Relaxed structures from a DFT study of a free-standing (110) film of 8 cation layers cut from monoclinic (P21/c) ZrO2; with 1 × (O replaced by 2 Cl) on each face per 39 Å² cell

They can include metastable forms, forms that only their symmetry keeps from distorting, and reference structures, such as a clean host or a free molecule. Many lattices were held, and may come from another functional. Learned potentials proposed many of the starting structures, and made any amorphous part.

A film (4 Cl, 30 O and 16 Zr atoms), relaxed in r2SCAN+rVV10:
50
Lattice="5.2913 0 0 -0.8144 7.2829 0 0 0 31.3" pbc="T T F"
Cl 4.539 4.319 7.011
Cl 1.904 6.45 8.548
O 0.626 1.979 9.204
O 3.389 2.079 9.181
Zr 4.705 3.71 9.309
Zr 4.665 0.447 9.607
O 4.602 5.806 9.846
O 1.155 4.093 10.471
Zr 2.057 2.242 10.754
Zr 1.045 6.019 11.076
O 3.349 0.394 11.239
O 3.757 3.498 11.176
O 0.713 0.557 11.306
O -0.247 5.531 12.739
O 2.37 5.591 12.721
O 1.961 2.664 12.842
Zr 4.617 0.019 12.988
Zr 3.717 3.843 13.162
O 4.586 2.003 13.492
O 1.104 0.287 14.169
Zr 1.151 5.732 14.502
Zr 1.096 2.291 14.663
O 2.949 6.908 14.802
O -0.142 4.068 14.887
O 2.499 4.013 14.968
O 2.388 1.832 16.331
O 5.03 1.777 16.414
O 1.124 6.22 16.497
Zr 3.791 3.554 16.636
Zr 3.736 0.114 16.797
O 3.782 5.558 17.131
O 0.301 3.842 17.809
Zr 1.17 2.003 18.139
Zr 0.27 5.826 18.312
O 2.926 3.182 18.458
O 2.517 0.254 18.578
O 5.135 0.314 18.56
O 4.174 5.288 19.994
O 1.132 2.347 20.124
O 1.538 5.451 20.06
Zr 3.028 7.11 20.223
Zr 2.831 3.604 20.546
O 3.733 1.753 20.828
O 0.285 0.04 21.454
Zr 0.223 5.4 21.692
Zr 0.183 2.136 21.991
O 1.499 3.767 22.119
O 4.262 3.867 22.096
Cl 2.169 6.68 22.751
Cl 0.35 1.527 24.289
